Relaxed structures: Fm-3m LiI(111) on I-42d AgAlTe2(101)

8 cells of LiI(111) on 3 of AgAlTe2(101), with [11-2] along [11-1]; the film is strained by +3.9% and +0.7% in the plane and −1.1% along its normal. The learned potential PET-MAD placed the film on the substrate, for up to three pairs of terminations. DFT then relaxed up to 6 Å on each side of the interface, with the rest of the substrate held and the rest of the film rigid, and the same atoms of each slab alone.

The interface (24 Ag, 24 Al, 48 I, 48 Li and 48 Te atoms), relaxed in r2SCAN+rVV10:
192
Lattice="-3.1689 6.7986 0 -15.8444 -6.7986 0 0 0 56" pbc="T T F"
Te -11.729 -2.876 6.959
Te -8.56 3.923 6.959
Te -2.223 3.923 6.959
Ag -16.081 -4.374 7.777
Ag -12.912 2.425 7.777
Ag -6.574 2.424 7.777
Ag -16.224 -1.518 8.429
Ag -9.886 -1.518 8.429
Ag -3.548 -1.518 8.429
Te -14.095 -5.696 8.889
Te -10.927 1.103 8.889
Te -4.589 1.103 8.889
Al -12.585 -3.535 9.306
Al -9.416 3.264 9.306
Al -3.079 3.264 9.306
Te -14.085 -1.505 10.129
Te -7.747 -1.505 10.129
Te -4.579 5.293 10.129
Al -15.829 -6.187 10.808
Al -12.66 0.611 10.808
Al -6.322 0.611 10.808
Te -11.081 -4.192 11.379
Te -7.912 2.606 11.379
Te -1.575 2.606 11.379
Ag -15.844 -2.064 12.211
Ag -9.507 -2.064 12.211
Ag -6.338 4.735 12.211
Te -17.557 0.005 12.912
Te -11.22 0.005 12.912
Te -4.882 0.005 12.912
Ag -12.676 -4.724 13.612
Ag -9.507 2.074 13.612
Ag -3.169 2.074 13.612
Te -14.26 -2.596 14.427
Te -7.922 -2.596 14.427
Te -4.753 4.203 14.427
Al -12.675 -0.587 15.014
Al -6.338 -0.587 15.014
Al -3.169 6.212 15.014
Te -14.131 1.482 15.715
Te -7.794 1.482 15.715
Te -1.456 1.482 15.715
Al -15.844 -3.247 16.416
Al -9.507 -3.247 16.416
Al -6.338 3.551 16.416
Te -17.429 -1.238 17.003
Te -11.091 -1.238 17.003
Te -4.753 -1.238 17.003
Ag -15.844 0.89 17.818
Ag -9.507 0.89 17.818
Ag -3.169 0.89 17.818
Te -14.389 -3.839 18.519
Te -11.22 2.959 18.519
Te -4.882 2.959 18.519
Ag -12.676 -1.77 19.22
Ag -6.338 -1.77 19.22
Ag -3.169 5.028 19.22
Te -14.26 0.358 20.034
Te -7.922 0.358 20.034
Te -1.584 0.358 20.034
Al -15.844 -4.431 20.621
Al -12.675 2.367 20.621
Al -6.338 2.368 20.621
Te -17.3 -2.362 21.322
Te -10.963 -2.362 21.322
Te -7.794 4.436 21.322
Al -15.844 -0.293 22.023
Al -9.507 -0.293 22.023
Al -3.169 -0.293 22.023
Te -14.26 -5.083 22.61
Te -11.091 1.716 22.61
Te -4.753 1.716 22.61
Ag -3.212 3.882 23.42
Ag -12.694 -2.941 23.47
Ag -9.498 3.836 23.478
Te -14.417 -0.86 24.135
Te -8.046 -0.849 24.114
Te -4.877 5.976 24.126
Ag -12.469 0.988 24.913
Ag -6.101 0.998 24.938
Ag -15.705 -5.634 24.96
Te -10.897 -3.563 25.496
Te -7.774 3.203 25.551
Te -1.551 3.285 25.553
Al -9.555 -1.374 26.182
Al -6.315 5.348 26.234
Al -15.852 -1.495 26.258
Al -13.085 -3.971 26.755
Al -9.906 2.752 26.874
Te -4.652 0.443 27.203
Te -17.315 0.52 27.189
Te -11.059 0.491 27.238
Al -3.173 2.61 27.509
Te -14.089 -2.067 28.065
Te -7.934 -2.133 28.087
Te -4.771 4.541 28.114
I -1.788 2.351 29.677
Li -1.355 -0.342 30.065
Li -5.693 -1.274 30.169
Li -13.786 -4.936 30.256
Li -9.458 -3.194 30.352
I -14.297 1.527 31.034
I -10.649 -0.969 31.387
I -6.751 0.892 31.38
I -18.09 -0.338 31.541
I -10.155 3.323 31.562
I -6.465 5.309 31.613
I -14.578 -2.836 31.788
Li -8.253 -1.119 32.925
Li -11.982 -2.927 32.987
Li -15.392 -0.427 33.093
Li -7.68 3.039 33.127
Li -4.682 0.376 33.16
Li -11.443 1.201 33.232
Li -15.663 -4.741 33.463
Li -3.655 4.911 33.502
I -9.505 -3.275 34.827
I -5.078 2.745 34.773
I -13.33 -5.042 34.947
I -17.041 -2.438 34.936
I -13.029 -0.674 34.887
I -1.539 0.236 34.93
I -9.053 1.006 34.909
I -5.533 -1.546 34.997
Li -14.475 -2.668 36.606
Li -10.514 -0.969 36.606
Li -18.04 -0.119 36.606
Li -6.552 0.731 36.606
Li -14.078 1.581 36.606
Li -2.591 2.43 36.606
Li -10.117 3.28 36.606
Li -6.156 4.98 36.606
I -15.927 -4.651 38.31
I -11.966 -2.952 38.31
I -8.005 -1.252 38.31
I -15.531 -0.402 38.31
I -4.044 0.447 38.31
I -11.57 1.297 38.31
I -7.609 2.997 38.31
I -3.648 4.697 38.31
Li -13.418 -4.935 40.014
Li -9.457 -3.235 40.014
Li -16.983 -2.385 40.014
Li -5.496 -1.535 40.014
Li -13.022 -0.686 40.014
Li -1.535 0.164 40.014
Li -9.061 1.014 40.014
Li -5.1 2.714 40.014
I -14.475 -2.668 41.718
I -10.514 -0.969 41.718
I -18.04 -0.119 41.718
I -6.552 0.731 41.718
I -14.078 1.581 41.718
I -2.591 2.43 41.718
I -10.117 3.28 41.718
I -6.156 4.98 41.718
Li -15.927 -4.651 43.422
Li -11.966 -2.952 43.422
Li -8.005 -1.252 43.422
Li -15.531 -0.402 43.422
Li -4.044 0.447 43.422
Li -11.57 1.297 43.422
Li -7.609 2.997 43.422
Li -3.648 4.697 43.422
I -13.402 -4.934 45.054
I -9.441 -3.234 45.054
I -16.983 -2.352 45.141
I -5.48 -1.534 45.054
I -13.022 -0.653 45.141
I -1.519 0.165 45.054
I -9.06 1.047 45.141
I -5.099 2.747 45.141
Li -18.113 -0.036 46.75
Li -14.152 1.664 46.75
Li -10.191 3.364 46.75
Li -6.23 5.063 46.75
Li -14.297 -2.842 46.853
Li -10.336 -1.142 46.853
Li -6.375 0.558 46.853
Li -2.414 2.257 46.853
I -15.837 -4.648 48.449
I -11.876 -2.948 48.449
I -7.915 -1.249 48.449
I -3.954 0.451 48.449
I -15.5 -0.207 48.588
I -11.539 1.492 48.588
I -7.577 3.192 48.588
I -3.616 4.892 48.588
Li -16.902 -2.369 49.093
Li -12.941 -0.67 49.093
Li -8.98 1.03 49.093
Li -5.019 2.73 49.093

The strained slab of Fm-3m LiI(111) alone (48 I and 48 Li atoms), relaxed in r2SCAN+rVV10:
96
Lattice="-3.1689 6.7986 0 -15.8444 -6.7986 0 0 0 32" pbc="T T F"
Li -1.68 0.095 6.849
Li -13.487 -4.953 6.875
I -18.137 -0.267 7.516
I -14.142 1.312 7.514
I -14.66 -2.713 7.572
I -10.647 -1.143 7.576
I -6.556 0.621 7.6
I -2.688 2.42 7.569
I -10.097 2.92 7.587
I -6.16 4.717 7.562
Li -9.485 -3.417 8.149
Li -5.562 -1.715 8.152
Li -8.364 -0.828 9.113
Li -16.171 -4.528 9.156
Li -12.43 -2.753 9.194
Li -7.455 2.632 9.25
Li -3.706 4.624 9.237
Li -15.53 -0.451 9.289
Li -4.103 0.724 9.25
Li -11.331 0.92 9.264
I -13.403 -4.949 10.967
I -9.424 -3.251 10.965
I -17.015 -2.391 11.009
I -5.47 -1.582 10.967
I -13.037 -0.678 11.042
I -1.553 0.145 10.96
I -9.061 0.999 11.096
I -5.118 2.693 11.053
Li -14.48 -2.675 12.664
Li -10.519 -0.975 12.664
Li -18.045 -0.125 12.664
Li -6.558 0.725 12.664
Li -14.084 1.575 12.664
Li -2.597 2.424 12.664
Li -10.123 3.274 12.664
Li -6.162 4.974 12.664
I -15.933 -4.657 14.368
I -11.972 -2.958 14.368
I -8.011 -1.258 14.368
I -15.537 -0.408 14.368
I -4.049 0.441 14.368
I -11.575 1.291 14.368
I -7.614 2.991 14.368
I -3.653 4.691 14.368
Li -13.424 -4.941 16.073
Li -9.463 -3.241 16.073
Li -16.989 -2.391 16.073
Li -5.502 -1.541 16.073
Li -13.028 -0.692 16.073
Li -1.541 0.158 16.073
Li -9.067 1.008 16.073
Li -5.106 2.708 16.073
I -14.48 -2.675 17.777
I -10.519 -0.975 17.777
I -18.045 -0.125 17.777
I -6.558 0.725 17.777
I -14.084 1.575 17.777
I -2.597 2.424 17.777
I -10.123 3.274 17.777
I -6.162 4.974 17.777
Li -15.933 -4.657 19.481
Li -11.972 -2.958 19.481
Li -8.011 -1.258 19.481
Li -15.537 -0.408 19.481
Li -4.049 0.441 19.481
Li -11.575 1.291 19.481
Li -7.614 2.991 19.481
Li -3.653 4.691 19.481
I -13.408 -4.94 21.112
I -9.447 -3.24 21.112
I -5.486 -1.54 21.112
I -1.525 0.159 21.112
I -16.988 -2.358 21.199
I -13.027 -0.659 21.199
I -9.066 1.041 21.199
I -5.105 2.741 21.199
Li -18.119 -0.042 22.808
Li -14.158 1.658 22.808
Li -10.197 3.358 22.808
Li -6.236 5.057 22.808
Li -14.303 -2.848 22.911
Li -10.342 -1.148 22.911
Li -6.381 0.552 22.911
Li -2.42 2.251 22.911
I -15.843 -4.654 24.507
I -11.882 -2.954 24.507
I -7.921 -1.255 24.507
I -3.959 0.445 24.507
I -15.505 -0.213 24.646
I -11.544 1.486 24.646
I -7.583 3.186 24.646
I -3.622 4.886 24.646
Li -16.908 -2.375 25.151
Li -12.947 -0.676 25.151
Li -8.986 1.024 25.151
Li -5.025 2.724 25.151

The interface (24 Ag, 24 Al, 48 I, 48 Li and 48 Te atoms), relaxed in r2SCAN+rVV10:
192
Lattice="-3.1689 6.7986 0 -15.8444 -6.7986 0 0 0 56" pbc="T T F"
Te -14.189 -5.62 7.147
Te -11.02 1.178 7.147
Te -4.682 1.178 7.147
Te -14.21 -1.415 8.105
Te -7.873 -1.415 8.105
Te -4.704 5.383 8.105
Al -13.091 -3.708 8.399
Al -9.923 3.091 8.399
Al -3.585 3.091 8.399
Al -15.841 -6.289 9.023
Al -12.672 0.51 9.023
Al -6.334 0.51 9.023
Te -10.961 -4.158 9.753
Te -7.792 2.64 9.753
Te -1.454 2.64 9.753
Ag -15.698 -1.937 10.401
Ag -9.36 -1.937 10.401
Ag -6.191 4.862 10.401
Te -17.58 -0.021 11.173
Te -11.242 -0.021 11.173
Te -4.904 -0.021 11.173
Ag -12.696 -4.738 11.852
Ag -9.527 2.061 11.852
Ag -3.189 2.061 11.852
Te -14.26 -2.596 12.694
Te -7.922 -2.596 12.694
Te -4.753 4.203 12.694
Al -12.675 -0.587 13.282
Al -6.338 -0.587 13.282
Al -3.169 6.212 13.282
Te -14.131 1.482 13.982
Te -7.794 1.482 13.982
Te -1.456 1.482 13.982
Al -15.844 -3.247 14.683
Al -9.507 -3.247 14.683
Al -6.338 3.551 14.683
Te -17.429 -1.238 15.271
Te -11.091 -1.238 15.271
Te -4.753 -1.238 15.271
Ag -15.844 0.89 16.085
Ag -9.507 0.89 16.085
Ag -3.169 0.89 16.085
Te -14.389 -3.839 16.786
Te -11.22 2.959 16.786
Te -4.882 2.959 16.786
Ag -12.676 -1.77 17.487
Ag -6.338 -1.77 17.487
Ag -3.169 5.028 17.487
Te -14.26 0.358 18.302
Te -7.922 0.358 18.302
Te -1.584 0.358 18.302
Al -15.844 -4.431 18.889
Al -12.675 2.367 18.889
Al -6.338 2.368 18.889
Te -17.3 -2.362 19.59
Te -10.963 -2.362 19.59
Te -7.794 4.436 19.59
Al -15.844 -0.293 20.291
Al -9.507 -0.293 20.291
Al -3.169 -0.293 20.291
Te -14.26 -5.083 20.878
Te -11.091 1.716 20.878
Te -4.753 1.716 20.878
Ag -12.676 -2.954 21.692
Ag -9.507 3.844 21.692
Ag -3.169 3.844 21.692
Te -14.389 -0.885 22.393
Te -8.051 -0.885 22.393
Te -4.882 5.913 22.393
Ag -15.844 -5.615 23.094
Ag -12.675 1.184 23.094
Ag -6.338 1.184 23.094
Te -7.862 3.353 23.837
Te -11.102 -3.49 23.924
Te -1.569 3.363 23.889
Al -9.463 -1.538 24.509
Al -15.836 -1.441 24.506
Al -6.328 5.351 24.528
Te -10.876 0.59 25.132
Te -4.607 0.637 25.214
Te -17.274 0.652 25.176
Al -9.331 2.599 25.85
Al -3.151 2.737 25.872
Al -12.652 -4.084 25.96
Te -7.767 -2.149 26.435
Te -14.204 -1.973 26.509
Te -4.843 4.644 26.591
Ag -0.395 0.255 26.784
Ag -12.928 0.557 26.882
Ag -6.365 0.205 27.284
Te -1.89 2.143 28.035
Ag -9.373 -3.542 28.066
Te -8.342 1.925 28.087
Te -11.692 -4.871 28.21
Ag -16.223 -2.378 28.299
Ag -6.497 3.83 28.703
Li -8.019 -0.347 29.792
I -5.224 -0.899 29.875
Li -3.615 1.249 29.974
Li -11.736 -2.661 30.108
Li -15.769 -4.335 30.3
I -9.08 -2.725 31.033
I -16.693 -1.856 31.133
I -12.706 -0.24 31.115
I -4.994 3.263 31.208
I -1.353 0.53 31.506
I -13.334 -4.428 31.565
I -8.807 1.475 31.714
Li -14.229 -1.986 32.767
Li -10.453 -0.445 32.876
Li -13.797 1.91 32.941
Li -2.292 2.915 32.939
Li -6.391 1.453 33.059
Li -10.036 3.606 33.078
Li -5.704 5.34 33.147
Li -17.83 0.391 33.151
I -3.866 0.92 34.63
I -11.65 -2.475 34.683
I -7.646 -0.873 34.706
I -15.275 0.037 34.694
I -11.414 1.754 34.747
I -3.337 5.122 34.725
I -15.739 -4.179 34.782
I -7.334 3.558 34.761
Li -13.157 -4.459 36.413
Li -9.196 -2.76 36.413
Li -16.722 -1.91 36.413
Li -5.234 -1.06 36.413
Li -12.761 -0.21 36.413
Li -1.273 0.64 36.413
Li -8.8 1.489 36.413
Li -4.838 3.189 36.413
I -14.213 -2.193 38.117
I -10.252 -0.493 38.117
I -17.778 0.356 38.117
I -6.291 1.206 38.117
I -13.817 2.056 38.117
I -2.33 2.906 38.117
I -9.856 3.756 38.117
I -5.895 5.455 38.117
Li -15.665 -4.176 39.822
Li -11.704 -2.476 39.822
Li -7.743 -0.777 39.822
Li -15.269 0.073 39.822
Li -3.782 0.923 39.822
Li -11.308 1.773 39.822
Li -7.347 3.472 39.822
Li -3.386 5.172 39.822
I -13.157 -4.459 41.526
I -9.196 -2.76 41.526
I -16.722 -1.91 41.526
I -5.234 -1.06 41.526
I -12.761 -0.21 41.526
I -1.273 0.64 41.526
I -8.8 1.489 41.526
I -4.838 3.189 41.526
Li -14.213 -2.193 43.23
Li -10.252 -0.493 43.23
Li -17.778 0.356 43.23
Li -6.291 1.206 43.23
Li -13.817 2.056 43.23
Li -2.33 2.906 43.23
Li -9.856 3.756 43.23
Li -5.895 5.455 43.23
I -15.65 -4.175 44.861
I -11.688 -2.475 44.861
I -7.727 -0.776 44.861
I -15.269 0.106 44.948
I -3.766 0.924 44.861
I -11.308 1.806 44.948
I -7.347 3.505 44.948
I -3.385 5.205 44.948
Li -13.231 -4.376 46.557
Li -9.27 -2.676 46.557
Li -5.308 -0.977 46.557
Li -1.347 0.723 46.557
Li -16.544 -2.083 46.66
Li -12.583 -0.383 46.66
Li -8.622 1.316 46.66
Li -4.661 3.016 46.66
I -14.123 -2.19 48.256
I -10.162 -0.49 48.256
I -6.201 1.21 48.256
I -2.24 2.909 48.256
I -14.578 -6.247 48.395
I -10.617 -4.548 48.395
I -6.656 -2.848 48.395
I -2.695 -1.148 48.395
Li -15.188 0.089 48.9
Li -11.227 1.789 48.9
Li -7.266 3.488 48.9
Li -3.305 5.188 48.9
